Relaxed structures from a DFT study of an O vacancy near the interface of amorphous Al2O3 on amorphous InGaZnO4

They can include metastable forms and reference structures, such as a clean host or a free molecule. Learned potentials proposed many of the starting structures, and made any amorphous part.

A reaction's end (Al52Ga20HIn20O157Zn20, charge +1), relaxed in r2SCAN:
270
Lattice="11 0 0 0 11 0 0 0 25.6374" pbc="T T T"
O 7.556 9.495 0.249
Ga 8.307 3.716 0.323
O 0.293 9.912 0.263
In 2.55 3.911 0.497
Zn 6.938 0.27 0.73
Zn 3.558 0.54 0.714
O 5.7 7.185 0.673
Ga 5.79 5.306 1.02
O 8.954 5.301 1.115
In 3.581 7.512 1.1
In 9.403 9.111 1.058
O 5.908 3.229 1.176
In 10.935 6.141 1.184
O 1.401 7.705 1.152
O 3.901 5.297 1.425
O 9.072 2.618 1.628
O 3.359 9.813 1.644
O 3.118 2.211 1.685
Zn 10.975 2.88 1.657
O 0.41 0.961 1.767
Zn 1.47 9.624 1.867
O 0.922 4.459 2.183
O 5.87 0.364 2.428
O 9.597 7.558 2.521
O 8.791 10.601 2.512
Ga 5.852 2.198 2.641
O 6.354 5.494 2.876
Zn 8.437 5.811 2.97
Ga 10.371 0.297 3.124
O 4.23 7.611 3.113
Zn 4.458 4.808 3.326
Ga 2.886 2.046 3.487
Zn 8.897 2.848 3.53
O 0.393 9.713 3.523
In 4.287 9.844 3.536
O 0.949 6.701 3.701
O 4.618 2.862 3.906
O 7.158 2.21 3.952
Ga 1.148 4.857 4.016
Ga 10.659 7.983 3.981
O 2.972 0.389 4.219
O 9.502 4.546 4.178
In 7.369 10.904 4.181
Zn 2.75 7.145 4.293
In 6.019 7.204 4.279
O 1.609 2.991 4.37
O 6.079 9.28 4.357
O 10.088 1.428 4.549
O 3.05 5.216 4.558
O 7.935 6.798 4.998
Zn 1.602 10.233 5.031
O 2.94 8.855 5.12
Ga 5.79 2.496 5.524
O 8.727 10.076 5.587
Zn 0.121 2.83 5.677
O 10.575 8.034 5.782
O 6.45 0.818 5.906
In 8.459 4.889 5.939
O 0.759 4.858 5.955
O 6.508 4.128 6.089
O 4.974 6.798 6.07
In 2.75 4.042 6.345
O 4.143 2.382 6.542
In 9.742 0.522 6.65
In 8.63 8.198 6.624
O 0.791 10.717 6.717
Zn 0.249 6.505 6.787
In 3.861 8.286 6.931
Zn 2.789 0.912 7.047
O 9.585 2.723 6.993
O 1.473 2.48 7.161
Zn 5.547 5.414 7.298
O 4.124 10.37 7.315
O 9.289 6.136 7.42
O 1.746 7.64 7.58
In 6.369 10.826 7.7
O 6.971 8.781 7.77
Ga 0.787 9.25 7.864
O 3.928 4.525 8.032
O 8.424 0.422 8.313
H 7.437 4.296 8.291
Ga 4.367 2.716 8.511
O 10.09 8.841 8.462
O 6.037 1.889 8.595
In 8.062 2.562 8.587
In 0.265 3.072 8.789
O 4.198 8.28 9.046
O 3.311 1.165 9.068
Zn 8.433 5.455 9.099
O 5.978 6.032 9.145
Ga 3.85 10.181 9.223
O 10.917 1.072 9.343
O 1.925 9.731 9.318
Zn 2.212 7.56 9.561
In 6.302 8.119 9.637
O 9.513 3.829 9.684
O 5.656 10.399 9.822
Zn 1.62 0.54 9.997
O 1.698 3.903 10.011
Ga 9.959 7.897 10.07
Ga 4.683 5.269 10.243
O 8.28 7.062 10.217
In 9.379 0.169 10.37
O 4.534 3.398 10.352
O 0.453 6.896 10.364
Zn 5.996 1.332 10.524
O 7.939 1.688 10.635
O 3.197 6.375 10.72
Ga 2.883 3.003 11.188
O 9.735 9.338 11.252
O 2.158 1.383 11.615
In 1.185 5.308 11.603
In 9.175 2.978 11.729
O 3.396 9.343 11.763
O 5.441 5.909 11.92
Ga 4.224 7.49 11.921
O 5.908 8.46 11.943
Zn 7.505 6.342 11.988
O 5.187 1.216 12.24
O 0.011 3.595 12.299
Zn 5.018 10.313 12.33
O 10.09 0.97 12.41
O 8.159 4.631 12.437
O 2.825 4.206 12.556
Ga 0.881 1.243 12.911
Ga 9.807 8.939 13.065
O 8.302 7.782 13.223
Ga 2.291 9.111 13.26
Zn 4.379 4.883 13.384
O 0.546 8.269 13.377
O 3.27 7.353 13.461
O 0.513 5.606 13.608
Ga 5.962 2.014 13.663
O 7.834 2.182 13.715
Ga 6.686 8.457 13.774
O 1.505 10.745 13.818
O 5.899 3.825 13.966
O 6.253 10.211 14.049
Al 0.057 3.974 14.097
Al 7.747 4.086 14.064
O 0.753 2.328 14.358
O 9.521 9.995 14.539
Al 0.632 6.979 14.613
In 9.339 1.11 14.786
O 9.409 3.786 14.862
O 7.457 5.604 15.035
O 3.086 9.238 15.059
O 5.728 7.624 15.214
O 4.131 5.695 15.302
Al 3.635 7.514 15.289
O 5.348 1.467 15.361
O 10.2 7.266 15.585
Al 1.912 10.452 15.566
O 1.973 6.763 15.689
Al 6.195 10.939 15.664
O 3.059 3.376 15.77
Al 5.82 5.723 15.825
O 0.681 4.244 15.971
Al 2.458 5.038 16.038
Al 8.641 6.514 16.043
Al 9.824 9.011 16.017
Al 1.386 2.493 16.068
O 7.843 0.323 16.212
O 2.237 0.981 16.287
O 8.182 8.282 16.326
O 0.458 9.694 16.349
Al 4.594 2.767 16.388
O 10.506 1.873 16.535
Al 9.779 3.569 16.686
O 5.735 4.122 16.756
O 5.528 9.763 16.786
Al 6.518 8.242 16.931
O 8.927 5.161 17.186
O 8.056 2.822 17.251
O 3.949 7.669 17.268
O 6.657 6.412 17.361
Al 7.266 4.345 17.621
O 2.736 10.175 17.719
Al 7.899 1.157 17.777
O 2.505 5.209 17.815
Al 4.188 9.313 17.845
O 4.293 1.945 17.909
O 1.54 2.592 18.036
Al 2.635 1.052 18.133
Al 0.989 9.601 18.064
Al 2.727 6.874 18.315
O 10.325 3.535 18.496
O 1.373 7.957 18.536
O 6.481 0.542 18.641
Al 10.879 1.797 18.63
O 10.196 9.114 18.568
Al 1.168 4.307 18.658
O 6.752 8.518 18.71
O 0.868 0.22 18.829
O 9.312 0.83 18.778
O 0.135 5.758 18.907
Al 9.466 5.064 19.216
Al 7.21 6.805 19.15
O 7.466 4.761 19.329
O 8.951 6.848 19.324
Al 10.706 7.458 19.273
Al 5.116 1.532 19.462
O 4.556 9.352 19.636
Al 9.482 10.313 19.667
Al 6.384 9.983 19.792
O 3.34 0.914 19.885
O 3.455 6.742 19.93
O 1.901 4.24 20.348
O 5.95 6.405 20.35
O 0.456 1.933 20.445
O 5.987 2.816 20.457
O 7.992 10.18 20.52
Al 0.978 0.215 20.72
Al 4.84 7.777 20.738
Al 6.159 4.638 20.785
O 5.567 0.367 20.878
O 9.774 4.722 20.947
O 2.079 9.775 20.864
Al 3.765 10.502 20.944
O 0.112 7.497 21.006
Al 2.956 5.487 21.061
O 10.448 10.387 21.098
Al 1.309 3.004 21.487
O 6.196 8.786 21.474
O 4.387 4.595 21.653
Al 6.593 1.668 21.823
Al 0.055 5.799 21.814
Al 1.669 8.183 21.778
O 3.612 8.22 22.019
Al 7.592 9.62 22.145
O 1.823 6.282 22.158
O 8.266 2.345 22.259
O 7.202 4.865 22.295
Al 8.883 4.19 22.393
O 1.008 0.488 22.545
O 2.701 2.472 22.527
O 0.435 3.978 22.644
O 3.876 10.938 22.769
Al 4.15 3.392 22.936
Al 10.62 10.251 22.882
O 6.987 0.108 23.019
O 9.066 9.088 23.006
O 5.61 2.406 23.143
O 9.794 5.947 23.104
Al 2.479 0.862 23.323
O 0.779 8.865 23.293
Al 4.149 7.9 23.645
Al 6.601 5.772 23.696
O 5.036 6.433 23.651
Al 9.289 7.472 23.775
Al 5.353 10.828 23.759
Al 8.71 1.714 23.874
O 10.013 0.534 24.21
O 9.326 3.534 24.22
O 7.588 7.178 24.211
Al 0.107 3.944 24.34
O 5.354 9.123 24.269
O 4.073 3.496 24.715
O 2.84 8.029 24.793
O 2.164 0.544 24.991
Al 5.721 2.63 25.031
Al 1.05 8.389 25.028
O 6.723 4.616 25.08
O 7.511 1.95 25.184
O 1.008 5.158 25.23
O 10.272 7.668 25.249
Al 6.558 8.23 25.213
O 5.202 0.807 25.257
O 0.608 2.588 25.368
Al 0.454 0.744 25.524

A reaction's end (Al52Ga20HIn20O157Zn20, charge +1), relaxed in r2SCAN:
270
Lattice="11 0 0 0 11 0 0 0 25.6374" pbc="T T T"
O 7.522 9.522 0.228
O 0.282 9.9 0.211
Ga 8.282 3.715 0.326
In 2.505 3.899 0.499
Zn 3.545 0.584 0.72
O 5.671 7.206 0.671
Zn 7.017 0.339 0.765
Ga 5.763 5.313 0.994
In 9.381 9.079 0.986
O 8.935 5.283 1.138
In 3.553 7.502 1.092
O 1.38 7.712 1.143
O 5.902 3.258 1.175
In 10.922 6.131 1.184
O 3.867 5.303 1.382
Zn 10.958 2.871 1.636
O 0.389 0.946 1.711
O 3.067 2.202 1.718
O 9.036 2.6 1.65
O 3.338 9.896 1.726
Zn 1.441 9.631 1.824
O 0.914 4.455 2.135
O 8.778 10.571 2.417
O 6.09 0.568 2.523
O 9.539 7.577 2.505
Ga 5.948 2.396 2.751
O 6.302 5.497 2.838
Ga 10.342 0.273 3.037
Zn 8.425 5.8 2.987
O 4.129 7.585 3.121
Zn 4.312 4.808 3.273
Ga 2.889 2.065 3.531
Zn 8.958 2.873 3.549
O 0.378 9.717 3.506
In 4.143 9.794 3.646
O 0.834 6.663 3.694
O 4.573 2.909 3.929
Ga 0.877 4.796 4.037
Ga 10.595 8 3.969
O 7.128 2.903 4.093
O 9.778 4.566 4.126
In 7.33 10.723 4.06
In 5.975 7.116 4.22
O 1.469 2.951 4.257
Zn 2.625 7.085 4.255
O 5.966 9.201 4.383
O 2.976 0.468 4.495
O 10.009 1.378 4.476
O 2.958 5.19 4.566
O 7.915 6.59 4.965
O 2.846 8.797 5.142
Zn 1.504 10.192 5.075
O 8.659 9.897 5.425
Ga 5.982 2.617 5.602
Zn 0.278 2.626 5.707
O 6.599 0.873 5.755
O 10.534 8.037 5.786
In 8.784 4.777 5.981
O 0.763 4.847 6.06
O 5.017 6.691 6.07
In 9.633 0.435 6.404
In 2.784 4.173 6.419
In 8.53 8.053 6.513
O 4.33 2.567 6.574
Zn 3.057 0.973 6.712
O 0.629 10.707 6.695
O 6.949 3.918 6.76
Zn 0.324 6.558 6.774
O 9.698 2.774 6.923
In 3.918 8.25 6.872
O 1.67 2.433 7.114
O 4.226 10.372 7.19
Zn 5.651 5.345 7.268
O 9.376 6.179 7.46
In 6.396 10.816 7.549
O 1.704 7.72 7.617
O 6.991 8.765 7.731
Ga 0.746 9.341 7.926
O 8.406 0.47 8.082
O 3.989 4.615 8.16
In 8.032 2.6 8.416
O 6.073 1.893 8.633
Ga 4.39 2.704 8.569
In 0.295 2.977 8.704
O 10.085 9.105 8.736
O 3.361 1.129 9.012
O 4.282 8.289 8.981
Ga 3.913 10.248 9.105
O 5.984 5.997 9.163
Zn 9.456 5.625 9.327
O 2.007 9.735 9.308
O 10.977 1.073 9.45
Zn 2.351 7.681 9.477
O 9.402 3.744 9.558
H 6.817 5.697 9.557
In 6.366 8.266 9.69
O 5.718 10.398 9.727
Zn 1.695 0.527 10.029
O 1.659 3.869 9.981
In 9.355 10.96 9.973
Ga 4.456 5.239 10.194
O 8.21 7.105 10.237
O 0.023 6.59 10.252
Ga 9.878 8.02 10.256
O 4.478 3.376 10.382
Zn 6.116 1.23 10.537
O 8.055 1.519 10.537
O 3.046 6.442 10.699
Ga 2.828 2.98 11.211
O 9.753 9.446 11.402
In 1.116 5.286 11.586
O 2.144 1.364 11.669
In 9.127 2.795 11.776
O 5.345 5.918 11.8
O 3.38 9.332 11.798
Ga 4.21 7.507 11.922
Zn 7.535 6.322 12.013
O 5.898 8.477 11.962
O 5.199 1.208 12.206
O 10.911 3.629 12.25
O 8.113 4.565 12.371
Zn 4.96 10.324 12.422
O 2.802 4.267 12.492
O 10.079 1.026 12.774
Ga 0.903 1.232 13.019
O 8.302 7.777 13.245
Ga 9.8 8.983 13.2
Ga 2.285 9.089 13.3
Zn 4.332 4.937 13.375
O 0.544 8.254 13.39
O 3.282 7.319 13.473
Ga 5.898 2.056 13.647
O 0.518 5.606 13.616
O 7.761 2.194 13.705
Ga 6.684 8.458 13.785
O 5.853 3.871 13.943
O 1.534 10.729 13.875
Al 7.733 4.075 14.031
Al 0.044 3.972 14.055
O 6.23 10.207 14.057
O 0.989 2.491 14.311
Al 0.626 6.97 14.641
O 9.507 9.944 14.705
In 9.284 1.075 14.799
O 9.412 3.771 14.828
O 7.464 5.591 15.014
O 3.139 9.23 15.063
O 5.729 7.611 15.215
O 5.298 1.47 15.338
O 4.129 5.693 15.322
Al 3.653 7.504 15.303
O 10.217 7.247 15.643
Al 1.97 10.44 15.611
O 1.979 6.772 15.703
Al 6.158 10.948 15.662
O 3.065 3.403 15.817
Al 5.825 5.693 15.812
O 0.657 4.262 16.041
Al 8.644 6.5 16.037
Al 1.408 2.513 16.062
Al 2.45 5.051 16.065
O 7.79 0.345 16.212
Al 9.855 8.976 16.195
O 2.259 0.994 16.294
Al 4.588 2.765 16.398
O 8.179 8.239 16.366
O 0.534 9.647 16.357
O 10.535 1.871 16.468
Al 9.813 3.572 16.658
O 5.753 4.094 16.738
O 5.531 9.755 16.787
Al 6.509 8.218 16.928
O 8.074 2.812 17.246
O 8.921 5.145 17.177
O 3.951 7.668 17.284
O 6.632 6.384 17.359
Al 7.273 4.327 17.611
O 2.764 10.18 17.712
Al 7.884 1.158 17.777
O 2.511 5.216 17.838
O 4.305 1.943 17.92
Al 4.208 9.306 17.859
O 1.541 2.58 18.047
Al 2.648 1.062 18.135
Al 1.034 9.595 18.061
Al 2.731 6.877 18.332
O 10.156 9.096 18.446
O 10.321 3.515 18.487
Al 10.884 1.787 18.624
Al 1.154 4.304 18.635
O 1.372 7.958 18.566
O 6.478 0.534 18.652
O 9.318 0.808 18.741
O 6.728 8.499 18.711
O 0.866 0.201 18.822
O 0.116 5.75 18.874
Al 7.194 6.784 19.139
Al 9.453 5.049 19.195
Al 10.69 7.438 19.244
O 7.457 4.748 19.322
O 8.937 6.842 19.308
Al 5.116 1.523 19.472
O 4.554 9.349 19.646
Al 9.478 10.288 19.623
Al 6.381 9.971 19.793
O 3.338 0.907 19.89
O 3.452 6.74 19.945
O 1.877 4.242 20.339
O 0.445 1.914 20.441
O 5.942 6.393 20.35
O 5.976 2.811 20.465
O 7.999 10.163 20.504
Al 0.977 0.2 20.707
Al 4.839 7.77 20.745
Al 6.147 4.629 20.783
O 5.567 0.359 20.885
O 9.761 4.715 20.925
O 2.08 9.767 20.851
O 0.096 7.49 20.977
Al 3.766 10.494 20.953
Al 2.943 5.476 21.06
O 10.456 10.343 21.052
Al 1.29 3.002 21.473
O 6.198 8.78 21.472
O 4.37 4.582 21.659
Al 6.581 1.667 21.83
Al 0.04 5.793 21.79
Al 1.661 8.173 21.754
O 3.604 8.227 22.015
O 1.805 6.282 22.145
Al 7.586 9.626 22.138
O 8.253 2.351 22.248
O 7.188 4.867 22.288
Al 8.872 4.199 22.38
O 0.996 0.461 22.533
O 2.677 2.467 22.518
O 0.412 3.976 22.626
O 3.874 10.944 22.774
Al 4.129 3.38 22.942
Al 10.609 10.231 22.852
O 6.984 0.112 23.019
O 9.06 9.085 22.991
O 9.767 5.943 23.072
O 5.589 2.389 23.153
Al 2.466 0.855 23.311
O 0.766 8.844 23.266
O 5.021 6.444 23.643
Al 4.137 7.914 23.641
Al 6.585 5.78 23.683
Al 9.27 7.464 23.75
Al 5.351 10.846 23.779
Al 8.702 1.726 23.86
O 9.998 0.534 24.181
O 9.31 3.543 24.214
O 7.57 7.189 24.206
Al 0.089 3.952 24.323
O 5.334 9.134 24.258
O 4.046 3.477 24.722
O 2.829 8.048 24.794
O 2.161 0.548 24.982
Al 5.7 2.627 25.045
Al 1.035 8.375 25.001
O 6.706 4.627 25.062
O 7.507 1.968 25.177
O 0.985 5.173 25.2
O 10.261 7.643 25.22
Al 6.533 8.246 25.206
O 5.207 0.807 25.291
O 0.589 2.588 25.34
Al 0.44 0.739 25.48

A reaction's end (Al52Ga20HIn20O157Zn20, charge +1), relaxed in HSE06:
270
Lattice="11 0 0 0 11 0 0 0 25.6374" pbc="T T T"
O 7.554 9.475 0.246
Ga 8.309 3.71 0.298
O 0.269 9.904 0.251
In 2.561 3.914 0.484
O 5.678 7.193 0.637
Zn 6.905 0.242 0.714
Zn 3.544 0.547 0.694
Ga 5.776 5.32 0.996
O 8.978 5.299 1.052
In 10.945 6.133 1.147
In 3.576 7.526 1.084
O 1.399 7.699 1.127
In 9.393 9.096 1.054
O 5.899 3.233 1.168
O 3.896 5.304 1.411
O 9.058 2.649 1.636
Zn 10.968 2.876 1.632
O 3.342 9.819 1.633
O 0.38 0.95 1.745
O 3.091 2.219 1.67
Zn 1.453 9.629 1.846
O 0.901 4.465 2.182
O 5.858 0.371 2.406
O 9.608 7.54 2.499
O 8.785 10.572 2.529
Ga 5.855 2.193 2.626
O 6.354 5.539 2.848
Zn 8.425 5.792 2.886
Ga 10.357 0.294 3.116
O 4.232 7.632 3.087
Zn 4.478 4.801 3.309
Ga 2.891 2.047 3.474
Zn 8.883 2.84 3.546
O 0.384 9.711 3.509
In 4.267 9.86 3.515
O 0.976 6.71 3.698
O 4.621 2.856 3.885
O 7.141 2.184 3.951
Ga 1.2 4.867 3.996
Ga 10.668 7.97 3.956
O 2.956 0.388 4.192
O 9.383 4.576 4.175
In 7.367 10.907 4.196
Zn 2.775 7.149 4.289
In 6 7.25 4.269
O 6.053 9.318 4.328
O 1.629 2.999 4.364
O 10.093 1.44 4.529
O 3.077 5.214 4.548
O 7.883 6.895 5.029
Zn 1.589 10.225 5.022
O 2.945 8.864 5.109
Ga 5.799 2.493 5.523
O 8.722 10.097 5.605
Zn 0.127 2.837 5.68
O 10.554 8.022 5.75
O 6.492 0.836 5.938
O 0.769 4.856 5.915
In 8.358 5.007 5.895
O 6.474 4.152 6.067
O 4.963 6.837 6.058
In 2.751 4.016 6.318
O 4.163 2.375 6.531
In 8.642 8.226 6.633
In 9.752 0.503 6.672
O 0.784 10.698 6.718
Zn 0.247 6.503 6.752
In 3.847 8.307 6.921
Zn 2.816 0.923 7.053
O 9.672 2.62 7.062
O 1.496 2.478 7.159
Zn 5.495 5.437 7.296
O 4.144 10.378 7.295
O 9.284 6.138 7.388
O 1.748 7.648 7.574
In 6.406 10.837 7.721
O 7.006 8.8 7.796
Ga 0.804 9.255 7.885
O 3.903 4.507 7.99
H 7.477 4.281 8.239
O 8.448 0.413 8.353
Ga 4.385 2.728 8.508
O 10.115 8.824 8.47
O 6.062 1.911 8.613
In 8.095 2.552 8.595
In 0.279 3.017 8.797
O 4.218 8.296 9.02
O 3.333 1.168 9.069
Zn 8.495 5.444 9.084
O 5.961 6.028 9.15
Ga 3.88 10.193 9.187
O 1.962 9.73 9.316
O 10.958 1.049 9.427
Zn 2.225 7.56 9.559
In 6.299 8.104 9.623
O 9.531 3.81 9.684
O 5.666 10.406 9.808
Zn 1.67 0.516 10.049
O 1.671 3.901 10.019
Ga 9.964 7.904 10.084
O 8.294 7.049 10.212
O 4.517 3.421 10.339
Ga 4.703 5.282 10.292
In 9.397 0.181 10.414
O 0.461 6.909 10.392
Zn 6.025 1.322 10.531
O 7.972 1.692 10.657
O 3.226 6.406 10.726
Ga 2.872 3.023 11.181
O 9.736 9.344 11.272
In 1.179 5.312 11.611
O 2.169 1.405 11.65
In 9.183 2.996 11.741
O 3.386 9.347 11.818
O 5.45 5.923 11.947
Ga 4.221 7.508 11.947
O 5.901 8.468 11.945
Zn 7.517 6.338 11.991
O 5.225 1.22 12.251
O 10.991 3.641 12.31
O 8.139 4.617 12.447
Zn 5.002 10.325 12.363
O 10.103 0.997 12.483
O 2.838 4.243 12.525
Ga 0.905 1.244 12.958
Ga 9.803 8.924 13.083
O 8.29 7.787 13.224
Ga 2.286 9.104 13.304
Zn 4.376 4.894 13.406
O 0.541 8.268 13.411
O 3.28 7.35 13.492
O 0.557 5.61 13.631
Ga 5.963 2.025 13.687
O 7.829 2.188 13.754
Ga 6.674 8.456 13.777
O 1.506 10.742 13.861
O 5.897 3.83 13.991
Al 0.068 3.989 14.105
Al 7.751 4.083 14.081
O 6.24 10.203 14.07
O 0.843 2.393 14.348
Al 0.636 6.975 14.643
O 9.512 9.983 14.552
In 9.312 1.089 14.79
O 9.423 3.81 14.862
O 7.46 5.595 15.055
O 3.078 9.226 15.09
O 5.735 7.617 15.225
O 4.132 5.693 15.329
Al 3.635 7.506 15.313
O 5.341 1.465 15.376
O 10.19 7.254 15.593
Al 1.912 10.442 15.61
O 1.973 6.759 15.721
Al 6.184 10.936 15.679
O 3.065 3.382 15.8
Al 5.823 5.711 15.838
O 0.68 4.247 16.01
Al 9.822 8.996 16.019
Al 1.392 2.5 16.073
Al 2.458 5.036 16.065
Al 8.632 6.508 16.069
O 7.83 0.321 16.218
O 2.232 0.982 16.302
O 8.186 8.276 16.349
Al 4.595 2.765 16.408
O 0.447 9.679 16.369
O 10.5 1.869 16.487
Al 9.792 3.566 16.678
O 5.74 4.115 16.775
O 5.524 9.756 16.798
Al 6.514 8.233 16.936
O 8.931 5.151 17.2
O 8.065 2.817 17.252
O 3.951 7.663 17.282
O 6.666 6.405 17.365
Al 7.276 4.336 17.624
O 2.724 10.164 17.711
Al 7.9 1.155 17.779
O 2.504 5.206 17.837
Al 4.18 9.308 17.847
O 4.288 1.936 17.921
O 1.531 2.582 18.044
Al 2.629 1.047 18.14
Al 0.978 9.588 18.081
Al 2.724 6.871 18.323
O 10.326 3.524 18.494
O 6.483 0.542 18.648
Al 10.884 1.794 18.643
O 1.371 7.948 18.553
O 10.2 9.104 18.59
Al 1.159 4.302 18.656
O 6.736 8.503 18.716
O 0.866 0.213 18.835
O 9.319 0.823 18.767
O 0.129 5.749 18.919
Al 9.462 5.058 19.215
Al 7.207 6.793 19.152
O 7.46 4.753 19.332
O 8.946 6.838 19.325
Al 10.7 7.448 19.284
Al 5.112 1.518 19.466
O 4.549 9.352 19.634
Al 9.484 10.313 19.666
Al 6.378 9.976 19.792
O 3.338 0.897 19.885
O 3.463 6.737 19.933
O 1.899 4.237 20.347
O 0.46 1.927 20.447
O 5.952 6.398 20.356
O 5.976 2.812 20.458
O 7.991 10.176 20.508
Al 0.973 0.209 20.723
Al 4.843 7.774 20.732
Al 6.155 4.632 20.785
O 5.566 0.362 20.88
O 9.768 4.712 20.945
O 2.067 9.768 20.863
Al 3.756 10.485 20.942
O 0.102 7.488 21.014
Al 2.955 5.483 21.057
O 10.44 10.392 21.099
Al 1.311 3.003 21.483
O 6.196 8.792 21.461
O 4.381 4.587 21.656
Al 6.589 1.669 21.813
Al 0.054 5.788 21.807
Al 1.662 8.176 21.772
O 3.611 8.23 22.007
O 1.822 6.283 22.146
Al 7.592 9.623 22.133
O 8.256 2.345 22.247
O 7.195 4.858 22.294
Al 8.876 4.189 22.388
O 1 0.48 22.542
O 2.694 2.465 22.526
O 0.441 3.98 22.635
O 3.867 10.938 22.761
Al 4.147 3.377 22.928
Al 10.613 10.245 22.877
O 6.996 0.112 23.009
O 9.059 9.082 22.994
O 5.601 2.387 23.139
O 9.793 5.94 23.096
Al 2.469 0.853 23.315
O 0.772 8.861 23.285
O 5.045 6.459 23.631
Al 4.15 7.919 23.632
Al 6.596 5.775 23.686
Al 5.354 10.846 23.733
Al 9.291 7.468 23.761
Al 8.694 1.706 23.855
O 9.997 0.529 24.192
O 9.323 3.526 24.199
O 7.59 7.176 24.195
O 5.359 9.14 24.247
Al 0.104 3.928 24.325
O 4.074 3.494 24.703
O 2.842 8.04 24.783
O 2.146 0.536 24.979
Al 5.719 2.629 25.025
Al 1.044 8.393 25.016
O 6.714 4.623 25.074
O 5.197 0.807 25.242
O 7.507 1.956 25.172
O 1.019 5.125 25.223
O 10.271 7.665 25.234
Al 6.552 8.228 25.183
O 0.587 2.574 25.352
Al 0.435 0.737 25.507
